Relaxed crystal structures

RbSc2B2O2 (P-3m1), relaxed in r2SCAN:
{"group": "P-3m1", "cell": {"a": 3.175, "c": 10.175}, "sites": [["Rb", "1b", 0, 0, 0.5], ["Sc", "2c", 0, 0, 0.1783], ["B", "2d", "1/3", "2/3", -0.005], ["O", "2d", "1/3", "2/3", 0.2871]]}

ScBO (P-3m1), relaxed in r2SCAN:
{"group": "P-3m1", "cell": {"a": 3.165, "c": 8.524}, "sites": [["Sc", "2c", 0, 0, 0.234], ["B", "2d", "1/3", "2/3", -0.0024], ["O", "2d", "1/3", "2/3", 0.3264]]}

KSc4B6O2 (P-3m1), relaxed in r2SCAN:
{"group": "P-3m1", "cell": {"a": 3.15, "c": 16.906}, "sites": [["K", "1b", 0, 0, 0.5], ["Sc", "2c", 0, 0, 0.1045], ["Sc", "2c", 0, 0, 0.3151], ["B", "2d", "1/3", "2/3", 0.0002], ["B", "2d", "1/3", "2/3", 0.2056], ["B", "2d", "1/3", "2/3", 0.7908], ["O", "2d", "1/3", "2/3", 0.3808]]}

KSc2Ti2B6O2 (P-3m1), relaxed in r2SCAN:
{"group": "P-3m1", "cell": {"a": 3.082, "c": 16.398}, "sites": [["K", "1b", 0, 0, 0.5], ["Ti", "2c", 0, 0, 0.0971], ["Sc", "2c", 0, 0, 0.3079], ["B", "2d", "1/3", "2/3", -0.0007], ["B", "2d", "1/3", "2/3", 0.1936], ["B", "2d", "1/3", "2/3", 0.8025], ["O", "2d", "1/3", "2/3", 0.3773]]}

RbSc2B2O2 (P-6m2), relaxed in r2SCAN:
{"group": "P-6m2", "cell": {"a": 3.175, "c": 10.092}, "sites": [["Rb", "1f", "2/3", "1/3", 0.5], ["Sc", "2g", 0, 0, 0.1803], ["B", "1c", "1/3", "2/3", 0], ["B", "1e", "2/3", "1/3", 0], ["O", "2h", "1/3", "2/3", 0.2896]]}

RbSc2Hf4B10O2 (P-6m2), relaxed in r2SCAN:
{"group": "P-6m2", "cell": {"a": 3.149, "c": 24.021}, "sites": [["Rb", "1f", "2/3", "1/3", 0.5], ["Hf", "2g", 0, 0, 0.0727], ["Hf", "2g", 0, 0, 0.2165], ["Sc", "2g", 0, 0, 0.3655], ["B", "1c", "1/3", "2/3", 0], ["B", "1e", "2/3", "1/3", 0], ["B", "2h", "1/3", "2/3", 0.1445], ["B", "2i", "2/3", "1/3", 0.1448], ["B", "2h", "1/3", "2/3", 0.2881], ["B", "2i", "2/3", "1/3", 0.2905], ["O", "2h", "1/3", "2/3", 0.4115]]}

RbSc4Zr2B10O2 (P-6m2), relaxed in r2SCAN:
{"group": "P-6m2", "cell": {"a": 3.165, "c": 24.193}, "sites": [["Rb", "1f", "2/3", "1/3", 0.5], ["Zr", "2g", 0, 0, 0.0728], ["Sc", "2g", 0, 0, 0.2198], ["Sc", "2g", 0, 0, 0.367], ["B", "1c", "1/3", "2/3", 0], ["B", "1e", "2/3", "1/3", 0], ["B", "2h", "1/3", "2/3", 0.1469], ["B", "2i", "2/3", "1/3", 0.1469], ["B", "2h", "1/3", "2/3", 0.2902], ["B", "2i", "2/3", "1/3", 0.293], ["O", "2h", "1/3", "2/3", 0.412]]}

KSc2Hf4B10O2 (P-6m2), relaxed in r2SCAN:
{"group": "P-6m2", "cell": {"a": 3.142, "c": 23.854}, "sites": [["K", "1f", "2/3", "1/3", 0.5], ["Hf", "2g", 0, 0, 0.0729], ["Sc", "2g", 0, 0, 0.2198], ["Hf", "2g", 0, 0, 0.3659], ["B", "1c", "1/3", "2/3", 0], ["B", "1e", "2/3", "1/3", 0], ["B", "2h", "1/3", "2/3", 0.1458], ["B", "2i", "2/3", "1/3", 0.146], ["B", "2h", "1/3", "2/3", 0.2924], ["B", "2i", "2/3", "1/3", 0.2965], ["O", "2h", "1/3", "2/3", 0.4188]]}

RbSc2Hf4B10O2 (P3m1), relaxed in r2SCAN:
{"group": "P3m1", "cell": {"a": 3.148, "c": 24.094}, "sites": [["Rb", "1c", "2/3", "1/3", 0.4994], ["Hf", "1a", 0, 0, 0.0723], ["Hf", "1a", 0, 0, 0.2161], ["Sc", "1a", 0, 0, 0.3648], ["Hf", "1a", 0, 0, 0.638], ["Sc", "1a", 0, 0, 0.7824], ["Hf", "1a", 0, 0, 0.9276], ["B", "1b", "1/3", "2/3", -0.0002], ["B", "1c", "2/3", "1/3", 0], ["B", "1b", "1/3", "2/3", 0.1439], ["B", "1c", "2/3", "1/3", 0.1444], ["B", "1b", "1/3", "2/3", 0.2874], ["B", "1c", "2/3", "1/3", 0.29], ["B", "1b", "1/3", "2/3", 0.7106], ["B", "1c", "2/3", "1/3", 0.7067], ["B", "1b", "1/3", "2/3", 0.8555], ["B", "1c", "2/3", "1/3", 0.8554], ["O", "1b", "1/3", "2/3", 0.4103], ["O", "1b", "1/3", "2/3", 0.5856]]}

RbSc3Zr4B12O2 (P-6m2), relaxed in r2SCAN:
{"group": "P-6m2", "cell": {"a": 3.166, "c": 27.926}, "sites": [["Rb", "1f", "2/3", "1/3", 0.5], ["Sc", "1a", 0, 0, 0], ["Zr", "2g", 0, 0, 0.1271], ["Sc", "2g", 0, 0, 0.2535], ["Zr", "2g", 0, 0, 0.3796], ["B", "2h", "1/3", "2/3", 0.063], ["B", "2i", "2/3", "1/3", 0.0629], ["B", "2h", "1/3", "2/3", 0.1907], ["B", "2i", "2/3", "1/3", 0.1908], ["B", "2h", "1/3", "2/3", 0.3155], ["B", "2i", "2/3", "1/3", 0.3186], ["O", "2h", "1/3", "2/3", 0.4249]]}

RbY2Sc2Hf2B10O2 (P-6m2), relaxed in r2SCAN:
{"group": "P-6m2", "cell": {"a": 3.215, "c": 24.547}, "sites": [["Rb", "1f", "2/3", "1/3", 0.5], ["Hf", "2g", 0, 0, 0.0695], ["Sc", "2g", 0, 0, 0.212], ["Y", "2g", 0, 0, 0.3632], ["B", "1c", "1/3", "2/3", 0], ["B", "1e", "2/3", "1/3", 0], ["B", "2h", "1/3", "2/3", 0.1401], ["B", "2i", "2/3", "1/3", 0.1401], ["B", "2h", "1/3", "2/3", 0.2815], ["B", "2i", "2/3", "1/3", 0.2826], ["O", "2h", "1/3", "2/3", 0.4138]]}

KSc2Hf3B8O2 (P-3m1), relaxed in r2SCAN:
{"group": "P-3m1", "cell": {"a": 3.139, "c": 20.387}, "sites": [["K", "1b", 0, 0, 0.5], ["Hf", "1a", 0, 0, 0], ["Hf", "2c", 0, 0, 0.1707], ["Sc", "2c", 0, 0, 0.346], ["B", "2d", "1/3", "2/3", 0.085], ["B", "2d", "1/3", "2/3", 0.9144], ["B", "2d", "1/3", "2/3", 0.2551], ["B", "2d", "1/3", "2/3", 0.7419], ["O", "2d", "1/3", "2/3", 0.4013]]}

KSc2Hf3B8O2 (R-3m), relaxed in r2SCAN:
{"group": "R-3m", "cell": {"a": 3.143, "c": 60.771}, "sites": [["K", "3b", 0, 0, 0.5], ["Hf", "3a", 0, 0, 0], ["Hf", "6c", 0, 0, 0.0572], ["Sc", "6c", 0, 0, 0.1161], ["B", "6c", 0, 0, 0.3049], ["B", "6c", 0, 0, 0.362], ["B", "6c", 0, 0, 0.2479], ["B", "6c", 0, 0, 0.4198], ["O", "6c", 0, 0, 0.199]]}

KSc2Hf3B8O2 (P-6m2), relaxed in r2SCAN:
{"group": "P-6m2", "cell": {"a": 3.142, "c": 20.261}, "sites": [["K", "1f", "2/3", "1/3", 0.5], ["Hf", "1a", 0, 0, 0], ["Hf", "2g", 0, 0, 0.1716], ["Sc", "2g", 0, 0, 0.3482], ["B", "2h", "1/3", "2/3", 0.0857], ["B", "2i", "2/3", "1/3", 0.0859], ["B", "2h", "1/3", "2/3", 0.2566], ["B", "2i", "2/3", "1/3", 0.2595], ["O", "2h", "1/3", "2/3", 0.4031]]}
